Relaxed structures: P21/m MoTe2(001) on P42/nmc ZrO2(101)

1 cell of MoTe2(001) on 1 of ZrO2(101), with [010] along [010]; the film is strained by +2.8% and −0.1% in the plane and −2.0% along its normal. The learned potential PET-MAD placed the film on the substrate, for up to three pairs of terminations. DFT then relaxed up to 6 Å on each side of the interface, with the rest of the substrate held and the rest of the film rigid, and the same atoms of each slab alone.

The interface (4 Mo, 28 O, 8 Te and 14 Zr atoms), relaxed in r2SCAN+rVV10:
54
Lattice="3.5958 0 0 0 6.3232 0 0 0 46.08" pbc="T T F"
O 1.778 5.756 6.807
O 0.002 2.259 7.022
Zr 1.793 1.315 7.636
Zr 0.019 4.576 7.753
O 1.805 3.701 8.325
O 3.587 0.112 8.584
O 1.793 1.537 9.721
O 0.005 4.298 9.988
Zr 0.002 0.289 10.635
Zr 1.799 3.415 10.581
O 1.799 5.743 11.207
O 3.595 2.171 11.487
O 1.798 3.611 12.67
O 0 0.022 12.965
Zr 0 2.328 13.557
Zr 1.798 5.489 13.557
O 1.798 1.471 14.149
O 0 4.206 14.444
O 1.798 5.655 15.628
O 0 2.067 15.923
Zr 1.798 1.211 16.515
Zr 0 4.372 16.515
O 1.798 3.516 17.107
O 0 6.251 17.402
O 1.798 1.377 18.586
O 0 4.112 18.881
Zr 0 0.094 19.473
Zr 1.798 3.256 19.473
O 1.798 5.561 20.065
O 0 1.973 20.36
O 1.795 3.412 21.546
O 0.001 6.174 21.824
Zr 0.003 2.17 22.444
Zr 1.798 5.302 22.4
O 1.801 1.286 23.042
O 3.589 4.054 23.3
O 1.786 5.473 24.451
O 0.005 1.905 24.716
Zr 1.813 1.022 25.274
Zr 3.591 4.265 25.383
O 1.796 3.337 25.983
O 3.574 6.144 26.201
Te 1.766 1.056 28.54
Te 3.565 4.14 29.087
Mo 3.564 1.664 30.442
Mo 1.766 5.696 30.636
Te 1.766 3.211 31.959
Te 3.564 6.312 32.564
Te 3.562 2.824 35.382
Te 1.766 6.02 36.004
Mo 1.764 2.181 37.307
Mo 3.565 4.464 37.511
Te 3.564 0.637 38.855
Te 1.769 3.823 39.442

The interface (4 Mo, 28 O, 8 Te and 14 Zr atoms), relaxed in r2SCAN+rVV10:
54
Lattice="3.5958 0 0 0 6.3232 0 0 0 46.08" pbc="T T F"
O 1.778 5.756 6.808
O 0.002 2.259 7.024
Zr 1.793 1.315 7.638
Zr 0.019 4.576 7.754
O 1.805 3.701 8.326
O 3.587 0.112 8.585
O 1.793 1.537 9.722
O 0.005 4.298 9.99
Zr 0.002 0.289 10.637
Zr 1.799 3.415 10.582
O 1.799 5.743 11.209
O 3.595 2.171 11.488
O 1.798 3.611 12.672
O 0 0.022 12.967
Zr 0 2.328 13.559
Zr 1.798 5.489 13.559
O 1.798 1.471 14.151
O 0 4.206 14.446
O 1.798 5.655 15.63
O 0 2.067 15.925
Zr 1.798 1.211 16.517
Zr 0 4.372 16.517
O 1.798 3.516 17.109
O 0 6.251 17.403
O 1.798 1.377 18.587
O 0 4.112 18.882
Zr 0 0.094 19.474
Zr 1.798 3.256 19.474
O 1.798 5.561 20.066
O 0 1.973 20.361
O 1.801 3.41 21.547
O 3.595 6.173 21.825
Zr 3.591 2.169 22.446
Zr 1.797 5.301 22.401
O 1.793 1.284 23.043
O 0.007 4.053 23.301
O 1.81 5.471 24.452
O 3.59 1.903 24.717
Zr 1.78 1.02 25.276
Zr 0.003 4.263 25.385
O 1.798 3.335 25.984
O 0.023 6.142 26.203
Te 1.824 1.054 28.543
Te 0.024 4.138 29.089
Mo 0.026 1.662 30.445
Mo 1.822 5.693 30.639
Te 1.823 3.208 31.965
Te 0.025 6.31 32.566
Te 0.029 2.827 35.397
Te 1.82 6.034 36.015
Mo 1.824 2.196 37.326
Mo 0.03 4.48 37.524
Te 0.029 0.646 38.873
Te 1.827 3.84 39.454

The strained slab of P21/m MoTe2(001) alone (4 Mo and 8 Te atoms), relaxed in r2SCAN+rVV10:
12
Lattice="3.5958 0 0 0 6.3232 0 0 0 24" pbc="T T F"
Te 1.83 0.947 6.537
Te 0.032 4.065 7.124
Mo 0.033 1.565 8.461
Mo 1.828 5.618 8.679
Te 1.83 3.117 9.981
Te 0.03 6.231 10.603
Te 0.034 2.679 13.362
Te 1.825 5.885 13.98
Mo 1.829 2.048 15.291
Mo 0.035 4.332 15.489
Te 0.033 0.497 16.838
Te 1.832 3.692 17.42
